Relaxed crystal structures

LaO(O2) (Cmcm), relaxed in r2SCAN:
{"group": "Cmcm", "cell": {"a": 4.089, "b": 12.915, "c": 4.079}, "sites": [["La", "4c", 0, 0.1538, 0.25], ["O", "4c", 0, 0.741, 0.25], ["O", "8g", 0.1614, 0.4429, 0.25]]}
